Relaxed surfaces of ZnMn2Fe3 (P4/mmm)

Miller indices refer to the conventional cell with roughly a = 2.9 Å, c = 8.8 Å. A slab's termination, or an adsorbate's site, needn't be the most stable one. Unless it was free, the lattice is the bulk crystal's, which may come from another functional.

A (001) slab (6 Fe, 4 Mn and 2 Zn atoms, net moment 1 μB), relaxed in r2SCAN with the first 5 atoms held:
12
Lattice="2.9675 0 0 0 2.9675 0 0 0 30.3421" pbc="T T F"
Mn 1.484 1.484 12.824
Zn 0 0 14.389
Mn 1.484 1.484 15.953
Fe 0 0 17.446
Fe 1.484 1.484 18.795
Mn 1.484 1.484 7.06
Fe 0 0 8.638
Fe 1.484 1.484 9.979
Fe 0 0 11.312
Fe 0 0 20.139
Mn 1.484 1.484 21.655
Zn 0 0 23.167

A (001) slab (24 Fe, 16 Mn and 8 Zn atoms), relaxed in r2SCAN:
48
Lattice="2.9675 0 0 0 11.87 0 0 0 31.9067" pbc="T T F"
Zn 0 8.962 7.194
Zn 0 11.811 7.194
Mn 1.484 1.578 8.629
Mn 1.484 4.451 8.616
Mn 1.484 7.325 8.629
Mn 1.484 10.386 8.716
Fe 0 0.063 10.204
Fe 0 3.009 10.215
Fe 0 5.894 10.215
Fe 0 8.84 10.204
Fe 1.484 10.386 11.521
Fe 1.484 1.502 11.552
Fe 1.484 4.451 11.58
Fe 1.484 7.4 11.552
Fe 0 0.006 12.877
Fe 0 2.969 12.904
Fe 0 5.934 12.904
Fe 0 8.896 12.877
Mn 1.484 1.482 14.395
Mn 1.484 4.451 14.408
Mn 1.484 7.42 14.395
Mn 1.484 10.386 14.369
Zn 0 8.905 15.946
Zn 0 11.868 15.946
Zn 0 2.97 15.961
Zn 0 5.933 15.961
Mn 1.484 1.486 17.513
Mn 1.484 4.451 17.539
Mn 1.484 7.417 17.513
Mn 1.484 10.386 17.499
Fe 0 2.962 19.03
Fe 0 5.941 19.03
Fe 0 8.904 19.003
Fe 0 11.869 19.003
Fe 1.484 10.386 20.327
Fe 1.484 1.465 20.355
Fe 1.484 4.451 20.386
Fe 1.484 7.437 20.355
Fe 0 2.905 21.704
Fe 0 5.998 21.704
Fe 0 8.944 21.692
Fe 0 11.828 21.692
Mn 1.484 4.451 23.191
Mn 1.484 1.389 23.278
Mn 1.484 7.513 23.278
Mn 1.484 10.386 23.291
Zn 0 3.027 24.713
Zn 0 5.876 24.713
